Relaxed surfaces of PtSn2O6 (P42/mnm)

Miller indices refer to the conventional cell with roughly a = 4.7 Å, c = 9.6 Å. A slab's termination, or an adsorbate's site, needn't be the most stable one. Unless it was free, the lattice is the bulk crystal's, which may come from another functional.

A (110) slab (48 O, 8 Pt and 16 Sn atoms), relaxed in r2SCAN:
72
Lattice="6.6286 0 0 0 9.5913 0 0 0 26.8387" pbc="T T F"
O 0 0 7.097
O 0 3.273 7.141
O 0 6.319 7.141
Sn 0 1.59 8.273
O 2.034 4.796 8.328
O 4.594 4.796 8.328
Sn 0 8.001 8.273
O 2.094 1.594 8.355
O 4.534 1.594 8.355
Pt 0 4.796 8.378
O 2.094 7.997 8.355
O 4.534 7.997 8.355
Pt 3.314 0 8.472
Sn 3.314 3.2 8.572
Sn 3.314 6.391 8.572
O 0 0 9.715
O 0 3.172 9.661
O 0 6.419 9.661
O 3.314 0 10.446
O 3.314 3.225 10.567
O 3.314 6.366 10.567
Pt 0 0 11.703
O 1.266 1.568 11.745
O 5.363 1.568 11.745
Sn 0 3.201 11.682
Sn 0 6.391 11.682
O 1.266 8.023 11.745
O 5.363 8.023 11.745
Sn 3.314 1.593 11.831
O 1.31 4.796 11.762
Pt 3.314 4.796 11.826
O 5.319 4.796 11.762
Sn 3.314 7.998 11.831
O 3.314 0 13.082
O 3.314 3.222 13.072
O 3.314 6.369 13.072
O 0 0 13.757
O 0 3.222 13.767
O 0 6.369 13.767
Sn 0 1.593 15.007
Pt 0 4.796 15.013
Sn 0 7.998 15.007
Pt 3.314 0 15.135
O 2.049 1.568 15.093
O 4.58 1.568 15.093
O 2.004 4.796 15.077
O 4.624 4.796 15.077
O 2.049 8.023 15.093
O 4.58 8.023 15.093
Sn 3.314 3.201 15.157
Sn 3.314 6.391 15.157
O 0 3.225 16.271
O 0 6.366 16.271
O 0 0 16.392
O 3.314 0 17.124
O 3.314 3.172 17.177
O 3.314 6.419 17.177
Sn 0 3.2 18.267
Sn 0 6.391 18.267
Pt 0 0 18.366
O 1.22 1.594 18.484
O 5.409 1.594 18.484
O 1.28 4.796 18.51
Pt 3.314 4.796 18.461
O 5.349 4.796 18.51
O 1.22 7.997 18.484
O 5.409 7.997 18.484
Sn 3.314 1.59 18.566
Sn 3.314 8.001 18.566
O 3.314 0 19.742
O 3.314 3.273 19.698
O 3.314 6.319 19.698

A (100) slab (36 O, 6 Pt and 12 Sn atoms), relaxed in r2SCAN:
54
Lattice="4.6871 0 0 0 9.5913 0 0 0 27.8475" pbc="T T F"
O 0.66 4.796 6.974
O 0.794 1.53 7.113
O 0.794 8.062 7.113
Sn 0.103 3.202 8.036
Sn 0.103 6.39 8.036
Pt 0.038 0 8.084
O 3.758 1.625 8.912
O 3.683 4.796 8.908
O 3.758 7.966 8.912
O 1.35 0 9.526
O 1.461 3.234 9.541
O 1.461 6.357 9.541
Sn 2.381 1.611 10.405
Pt 2.374 4.796 10.408
Sn 2.381 7.98 10.405
O 3.295 0 11.292
O 3.266 3.232 11.301
O 3.266 6.36 11.301
O 0.925 1.579 11.864
O 0.969 4.796 11.867
O 0.925 8.012 11.864
Pt 0.026 0 12.736
Sn 0.03 3.211 12.759
Sn 0.03 6.38 12.759
O 3.816 1.575 13.615
O 3.816 8.016 13.615
O 3.778 4.796 13.691
O 1.435 0 14.156
O 1.472 3.22 14.232
O 1.472 6.371 14.232
Sn 2.373 1.584 15.088
Pt 2.37 4.796 15.112
Sn 2.373 8.007 15.088
O 3.312 0 15.98
O 3.269 3.216 15.983
O 3.269 6.375 15.983
O 0.923 1.564 16.547
O 0.923 8.027 16.547
O 0.951 4.796 16.556
Pt 0.03 0 17.44
Sn 0.038 3.184 17.443
Sn 0.038 6.407 17.443
O 3.804 1.562 18.306
O 3.693 4.796 18.321
O 3.804 8.03 18.306
O 1.339 0 18.94
O 1.415 3.171 18.936
O 1.415 6.421 18.936
Sn 2.447 1.594 19.811
Pt 2.382 4.796 19.764
Sn 2.447 7.997 19.811
O 3.138 3.266 20.735
O 3.138 6.325 20.735
O 3.004 0 20.874

A (210) slab (60 O, 10 Pt and 20 Sn atoms), relaxed in r2SCAN with the first 36 atoms held:
90
Lattice="9.5913 0 0 0 10.4807 0 0 0 25.367" pbc="T T F"
O 4.796 7.144 11.111
O 1.576 7.195 11.128
O 8.016 7.195 11.128
O 0 1.462 11.332
O 3.22 1.445 11.383
O 6.371 1.445 11.383
Pt 0 8.385 11.525
Sn 3.207 8.385 11.525
Sn 6.384 8.385 11.525
O 0 4.827 11.718
O 3.22 4.844 11.667
O 6.371 4.844 11.667
O 1.576 9.574 11.922
O 4.796 9.625 11.939
O 8.016 9.574 11.922
Sn 1.588 1.048 12.573
Pt 4.796 1.048 12.573
Sn 8.003 1.048 12.573
O 1.576 3.002 13.225
O 4.796 2.952 13.208
O 8.016 3.002 13.225
O 0 7.75 13.428
O 3.22 7.733 13.479
O 6.371 7.733 13.479
Pt 0 4.192 13.621
Sn 3.207 4.192 13.621
Sn 6.384 4.192 13.621
O 0 0.634 13.814
O 3.22 0.651 13.763
O 6.371 0.651 13.763
O 1.576 5.382 14.018
O 4.796 5.433 14.035
O 8.016 5.382 14.018
Sn 1.588 7.337 14.669
Pt 4.796 7.337 14.669
Sn 8.003 7.337 14.669
O 3.297 9.199 7.13
O 6.294 9.199 7.13
O 0 9.414 7.123
Pt 4.796 9.03 8.321
Sn 1.608 9.416 8.301
Sn 7.983 9.416 8.301
O 4.796 1.215 8.637
O 1.645 0.933 8.787
O 7.946 0.933 8.787
O 0 5.639 9.214
Pt 0 2.057 9.302
O 3.285 5.638 9.285
O 6.306 5.638 9.285
Sn 3.224 2.113 9.469
Sn 6.367 2.113 9.469
O 0 8.989 9.634
O 3.228 9.013 9.574
O 6.363 9.013 9.574
O 1.583 3.256 9.674
O 8.009 3.256 9.674
O 4.796 3.414 9.857
Sn 1.577 5.267 10.366
Sn 8.014 5.267 10.366
Pt 4.796 5.272 10.472
O 1.603 9.252 15.42
O 7.988 9.252 15.42
O 0 3.522 15.507
O 4.796 9.222 15.452
O 3.19 3.472 15.551
O 6.401 3.472 15.551
Sn 3.191 0.04 15.663
Sn 6.4 0.04 15.663
Pt 0 10.443 15.795
O 0 6.877 15.927
O 3.228 6.978 15.864
O 6.364 6.978 15.864
O 1.59 1.089 16.288
O 4.796 1.144 16.275
O 8.001 1.089 16.288
Pt 4.796 3.143 16.789
Sn 1.582 3.134 16.893
Sn 8.009 3.134 16.893
O 4.796 5.014 17.398
O 1.617 5.13 17.421
O 7.974 5.13 17.421
Pt 0 6.339 17.798
Sn 3.194 6.364 17.804
Sn 6.397 6.364 17.804
O 0 2.76 18.024
O 3.295 2.757 17.965
O 6.296 2.757 17.965
O 1.535 7.426 18.369
O 8.056 7.426 18.369
O 4.796 7.309 18.526

A (111) slab (48 O, 8 Pt and 16 Sn atoms), relaxed in r2SCAN with the first 27 atoms held:
72
Lattice="6.6286 0 0 3.3143 10.1478 0 0 0 27.0777" pbc="T T F"
O 3.314 4.267 11.302
Sn 6.629 0.866 11.454
O 6.629 7.556 11.642
O 1.308 2.368 11.973
Pt 3.314 2.368 11.973
O 5.321 2.368 11.973
O 3.314 7.328 12.303
Sn 6.629 3.869 12.491
O 3.314 0.469 12.643
Sn 3.314 5.399 13.02
O 5.374 5.411 13.024
O 7.883 5.411 13.024
O 6.629 0.206 13.405
Pt 6.629 6.9 13.539
O 3.314 3.447 13.673
Sn 3.314 8.402 14.058
O 5.374 8.39 14.053
O 7.883 8.39 14.053
O 6.629 3.184 14.434
Sn 6.629 9.932 14.586
O 3.314 6.473 14.775
O 2.006 1.285 15.105
O 4.622 1.285 15.105
Pt 6.629 1.285 15.105
O 6.629 6.245 15.435
Sn 3.314 2.787 15.624
O 3.314 9.534 15.776
O 6.628 2.563 7.205
O 1.911 0.773 7.443
O 4.716 0.771 7.444
Sn 6.628 0.539 7.947
O 6.628 5.362 8.094
Sn 3.314 1.839 8.319
O 3.315 8.74 8.511
O 2.036 3.533 8.737
O 4.592 3.533 8.737
Pt 6.628 3.558 8.811
O 6.628 8.482 9.175
Sn 3.314 4.962 9.431
O 6.629 1.661 9.601
Sn 6.628 6.583 9.719
O 4.544 6.537 9.791
O 8.713 6.537 9.79
O 3.313 1.284 10.264
Pt 3.314 8.041 10.334
O 6.628 4.61 10.534
Sn 6.628 9.447 10.896
O 4.557 9.49 10.93
O 8.699 9.49 10.929
O 2.031 4.331 16.076
Sn 6.597 4.35 16.118
O 4.544 4.28 16.246
O 6.543 9.259 16.523
Pt 3.256 5.755 16.739
O 6.669 2.356 16.813
O 8.713 7.292 17.243
Sn 6.646 7.363 17.249
O 4.55 7.206 17.381
O 3.344 2.055 17.539
Sn 3.403 8.822 17.63
O 6.516 5.464 17.854
Pt 3.501 0.133 18.286
O 5.525 0.155 18.285
O 1.452 0.067 18.423
Sn 6.888 1.698 18.731
O 2.858 4.876 18.673
O 6.845 8.445 18.949
Pt 7.542 4.299 19.054
Sn 3.676 3.012 19.265
O 5.746 3.261 19.429
O 3.892 1.137 19.95
O 1.698 2.72 19.963
